Relaxed structures from a DFT study of Y on Ga's site at the intrinsic stacking fault on (111) in GaAs (F-43m)

They can include metastable forms, forms that only their symmetry keeps from distorting, and reference structures, such as a clean host or a free molecule. Many lattices were held, and may come from another functional. Learned potentials proposed many of the starting structures, and made any amorphous part.

A periodic cell with the fault and a point defect at one site (96 As, 95 Ga and 1 Y atoms), relaxed in r2SCAN:
192
Lattice="12.0318 -6.9465 0 0 13.8931 0 0 0 26.2312" pbc="T T T"
Y 0 0 0.002
As 6.014 -3.473 2.442
As 10.027 -3.475 2.44
As 4.01 -0.001 2.44
As 8.022 -0.001 2.445
As 2.006 3.472 2.44
As 6.018 3.473 2.441
As 10.028 3.473 2.44
As 0.001 6.944 2.442
As 4.011 6.946 2.445
As 8.022 6.946 2.44
As 2.005 10.42 2.44
As 0 0 2.717
Ga 8.02 -4.631 3.26
Ga 2.038 -1.177 3.333
Ga 6.015 -1.157 3.263
Ga 10.027 -1.16 3.262
Ga 4.013 2.315 3.26
Ga 8.023 2.315 3.262
Ga 0.001 2.353 3.333
Ga 2.006 5.787 3.262
Ga 6.018 5.789 3.262
Ga 9.995 5.769 3.333
Ga 0.001 9.26 3.261
Ga 4.01 9.262 3.263
As 8.021 -4.631 5.717
As 6.018 -1.161 5.72
As 10.028 -1.155 5.72
As 4.011 2.315 5.717
As 8.018 2.315 5.72
As 2.005 5.792 5.72
As 6.014 5.786 5.72
As 0 9.261 5.717
As 4.015 9.262 5.72
As 2.034 -1.174 5.772
As 0 2.348 5.772
As 9.999 5.773 5.772
Ga 10.023 -5.786 6.543
Ga 8.025 -2.315 6.535
Ga 2.01 1.16 6.543
Ga 6.016 1.155 6.535
Ga 10.025 1.16 6.535
Ga 4.009 4.632 6.535
Ga 2.008 8.107 6.535
Ga 6.018 8.101 6.535
Ga 0.001 11.573 6.543
Ga 4.033 -2.328 6.569
Ga 8 4.618 6.568
Ga 0.001 4.657 6.569
As 10.025 -5.787 8.996
As 4.022 -2.32 9.013
As 8.022 -2.315 8.99
As 2.007 1.16 8.996
As 6.016 1.158 8.989
As 10.027 1.159 8.989
As 0.001 4.644 9.013
As 4.011 4.632 8.989
As 8.011 4.626 9.012
As 2.006 8.106 8.989
As 6.017 8.105 8.99
As 0.001 11.577 8.996
Ga 6.025 -3.477 9.824
Ga 10.026 -3.47 9.816
Ga 0.001 0.001 9.813
Ga 4.014 0.002 9.816
Ga 8.022 0.001 9.811
Ga 2.008 3.476 9.816
Ga 6.009 3.469 9.823
Ga 10.026 3.472 9.816
Ga 4.011 6.947 9.811
Ga 8.02 6.948 9.816
Ga 0.001 6.957 9.824
Ga 2.007 10.419 9.816
As 6.019 -3.474 12.286
As 10.025 -3.472 12.28
As 0 0.002 12.279
As 4.011 0.003 12.28
As 8.021 0.002 12.277
As 2.007 3.475 12.28
As 6.012 3.473 12.285
As 10.028 3.474 12.28
As 4.011 6.948 12.277
As 8.021 6.95 12.28
As 0 6.953 12.285
As 2.004 10.42 12.28
Ga 10.027 -5.787 13.104
Ga 4.01 -2.314 13.097
Ga 8.022 -2.312 13.106
Ga 2.004 1.159 13.104
Ga 6.016 1.157 13.106
Ga 10.024 1.16 13.106
Ga 0 4.632 13.097
Ga 4.009 4.634 13.106
Ga 8.021 4.633 13.097
Ga 2.007 8.106 13.106
Ga 6.015 8.104 13.106
Ga 0 11.58 13.104
As 10.026 -5.787 15.569
As 4.007 -2.311 15.559
As 8.021 -2.312 15.57
As 2.005 1.16 15.568
As 6.017 1.159 15.57
As 10.025 1.159 15.569
As 0 4.629 15.559
As 4.011 4.634 15.569
As 8.024 4.635 15.559
As 2.006 8.106 15.57
As 6.015 8.106 15.57
As 0 11.58 15.569
Ga 6.009 -3.467 16.376
Ga 10.028 -3.47 16.384
Ga 0 0.002 16.389
Ga 4.01 0.001 16.383
Ga 8.021 0.002 16.389
Ga 2.005 3.476 16.383
Ga 6.022 3.479 16.376
Ga 10.026 3.476 16.383
Ga 0 6.941 16.376
Ga 4.011 6.949 16.389
Ga 8.021 6.948 16.383
Ga 2.006 10.423 16.383
As 12.03 -6.945 18.842
As 5.999 -3.463 18.824
As 10.024 -3.473 18.835
As 4.009 0.003 18.835
As 8.02 0.001 18.843
As 2.005 3.473 18.835
As 6.03 3.483 18.824
As 10.027 3.474 18.835
As -0.001 6.93 18.824
As 4.009 6.948 18.843
As 8.021 6.95 18.835
As 2.003 10.421 18.835
Ga 8.002 -4.619 19.624
Ga 4.028 2.328 19.623
Ga -0.001 9.243 19.624
Ga 2.005 -1.157 19.656
Ga 6.012 -1.153 19.656
Ga 10.024 -1.16 19.656
Ga -0.001 2.318 19.656
Ga 8.025 2.318 19.655
Ga 2.006 5.786 19.655
Ga 6.018 5.794 19.655
Ga 10.025 5.79 19.656
Ga 4.005 9.265 19.656
As 7.987 -4.612 22.066
As 12.029 -4.631 22.111
As 2.005 -1.158 22.111
As 6.01 -1.154 22.112
As 10.025 -1.163 22.112
As 4.042 2.335 22.067
As 8.026 2.318 22.112
As 2.005 5.783 22.112
As 6.02 5.793 22.111
As 10.025 5.79 22.111
As -0.001 9.224 22.067
As 4.004 9.265 22.112
Ga 9.981 -5.763 22.873
Ga 4.009 -2.314 22.935
Ga 8.015 -2.311 22.929
Ga 2.048 1.184 22.872
Ga 6.022 1.161 22.928
Ga 10.025 1.151 22.928
Ga -0.001 4.63 22.935
Ga 4.016 4.635 22.928
Ga 8.021 4.632 22.935
Ga 2.005 8.097 22.928
Ga 6.009 8.108 22.929
Ga -0.001 11.527 22.872
As 9.825 -5.673 25.3
As 2.206 1.274 25.299
As 0 11.345 25.299
As 4.005 -2.314 25.393
As 7.988 -2.287 25.388
As 10.017 1.113 25.387
As 6.057 1.171 25.387
As 0 4.625 25.393
As 8.026 4.633 25.393
As 4.044 4.659 25.387
As 2.014 8.06 25.387
As 5.973 8.117 25.388
Ga 6.007 -3.469 26.216
Ga 9.984 -3.422 26.207
Ga 4.076 0.01 26.207
Ga 8.02 0 26.219
Ga 10.003 3.411 26.207
Ga 2.047 3.525 26.207
Ga 6.024 3.477 26.216
Ga 0 6.937 26.216
Ga 4.01 6.945 26.219
Ga 7.955 6.956 26.207
Ga 2.029 10.357 26.207
